Relaxed crystal structures

KCuF4 (I4/mcm), relaxed in r2SCAN+U:
{"group": "I4/mcm", "cell": {"a": 5.715, "c": 11.212}, "sites": [["K", "4a", 0, 0, 0.25], ["Cu", "4d", 0, 0.5, 0], ["F", "16l", 0.1548, 0.6548, 0.1096]]}

RbCuF4 (I4/mcm), relaxed in r2SCAN+U:
{"group": "I4/mcm", "cell": {"a": 5.908, "c": 11.742}, "sites": [["Rb", "4a", 0, 0, 0.25], ["Cu", "4d", 0, 0.5, 0], ["F", "16l", 0.1493, 0.6493, 0.1049]]}

LiCuF4 (I4/mcm), relaxed in r2SCAN+U:
{"group": "I4/mcm", "cell": {"a": 5.116, "c": 9.554}, "sites": [["Li", "4a", 0, 0, 0.25], ["Cu", "4d", 0, 0.5, 0], ["F", "16l", 0.1753, 0.6753, 0.1283]]}

KBrF4 (I4/mcm), relaxed in r2SCAN+U:
{"group": "I4/mcm", "cell": {"a": 6.17, "c": 11.058}, "sites": [["K", "4a", 0, 0, 0.25], ["Br", "4d", 0, 0.5, 0], ["F", "16l", 0.1551, 0.6551, 0.1226]]}

RbBrF4 (I4/mcm), relaxed in r2SCAN+U:
{"group": "I4/mcm", "cell": {"a": 6.393, "c": 11.498}, "sites": [["Rb", "4a", 0, 0, 0.25], ["Br", "4d", 0, 0.5, 0], ["F", "16l", 0.1498, 0.6498, 0.1177]]}
